Relaxed surfaces of PtRh4Pd2 (R-3m)

Miller indices refer to the conventional cell with roughly a = 2.7 Å, c = 46.7 Å. A slab's termination, or an adsorbate's site, needn't be the most stable one. Unless it was free, the lattice is the bulk crystal's, which may come from another functional.

A (0001) slab with CO added as an adsorbate (COPd8Pt4Rh16), relaxed in RPBE with the first 20 atoms held:
30
Lattice="5.5298 0 0 -2.7649 4.7889 0 0 0 27.7855" pbc="T T F"
Pd 0 0 5.922
Pd 2.765 0 5.922
Pd -1.382 2.394 5.922
Pd 1.382 2.394 5.922
Rh 0 1.596 8.209
Rh 2.765 1.596 8.209
Rh -1.382 3.991 8.209
Rh 1.382 3.991 8.209
Rh 1.382 0.798 10.342
Rh 4.147 0.798 10.342
Rh 0 3.193 10.342
Rh 2.765 3.193 10.342
Pt 0 0 12.643
Pt 2.765 0 12.643
Pt -1.382 2.394 12.643
Pt 1.382 2.394 12.643
Rh 0 1.596 14.944
Rh 2.765 1.596 14.944
Rh -1.382 3.991 14.944
Rh 1.382 3.991 14.944
Rh 1.382 0.8 17.085
Rh 4.147 0.794 17.092
Rh 0.005 3.197 17.092
Rh 2.759 3.197 17.092
Pd -1.383 2.399 19.315
Pd 2.767 0.003 19.455
Pd 5.527 0.003 19.455
Pd 1.382 2.401 19.455
C 1.382 0.803 20.812
O 1.382 0.803 21.996

A (0001) slab with CO added as an adsorbate (COPd8Pt4Rh16), relaxed in RPBE with the first 20 atoms held:
30
Lattice="5.5298 0 0 -2.7649 4.7889 0 0 0 27.7855" pbc="T T F"
Pd 0 0 5.922
Pd 2.765 0 5.922
Pd -1.382 2.394 5.922
Pd 1.382 2.394 5.922
Rh 0 1.596 8.209
Rh 2.765 1.596 8.209
Rh -1.382 3.991 8.209
Rh 1.382 3.991 8.209
Rh 1.382 0.798 10.342
Rh 4.147 0.798 10.342
Rh 0 3.193 10.342
Rh 2.765 3.193 10.342
Pt 0 0 12.643
Pt 2.765 0 12.643
Pt -1.382 2.394 12.643
Pt 1.382 2.394 12.643
Rh 0 1.596 14.944
Rh 2.765 1.596 14.944
Rh -1.382 3.991 14.944
Rh 1.382 3.991 14.944
Rh 1.382 0.8 17.08
Rh 4.147 0.798 17.116
Rh 0.001 3.192 17.08
Rh 2.763 3.192 17.079
Pd 1.383 2.395 19.344
Pd 0.001 0 19.445
Pd 2.766 0 19.444
Pd -1.382 2.395 19.445
C -1.383 3.99 20.828
O -1.384 3.99 22.01

A (0001) slab with CO added as an adsorbate (COPd8Pt4Rh16), relaxed in RPBE with the first 20 atoms held:
30
Lattice="5.5298 0 0 -2.7649 4.7889 0 0 0 27.7855" pbc="T T F"
Pd 0 0 5.922
Pd 2.765 0 5.922
Pd -1.382 2.394 5.922
Pd 1.382 2.394 5.922
Rh 0 1.596 8.209
Rh 2.765 1.596 8.209
Rh -1.382 3.991 8.209
Rh 1.382 3.991 8.209
Rh 1.382 0.798 10.342
Rh 4.147 0.798 10.342
Rh 0 3.193 10.342
Rh 2.765 3.193 10.342
Pt 0 0 12.643
Pt 2.765 0 12.643
Pt -1.382 2.394 12.643
Pt 1.382 2.394 12.643
Rh 0 1.596 14.944
Rh 2.765 1.596 14.944
Rh -1.382 3.991 14.944
Rh 1.382 3.991 14.944
Rh 1.367 0.789 17.102
Rh 4.162 0.79 17.099
Rh 0 3.193 17.071
Rh 2.765 3.211 17.102
Pd 2.766 0.002 19.329
Pd 1.386 2.393 19.329
Pd 4.146 2.393 19.329
Pd -2.763 4.788 19.574
C 5.497 0.019 21.461
O 5.474 0.032 22.615
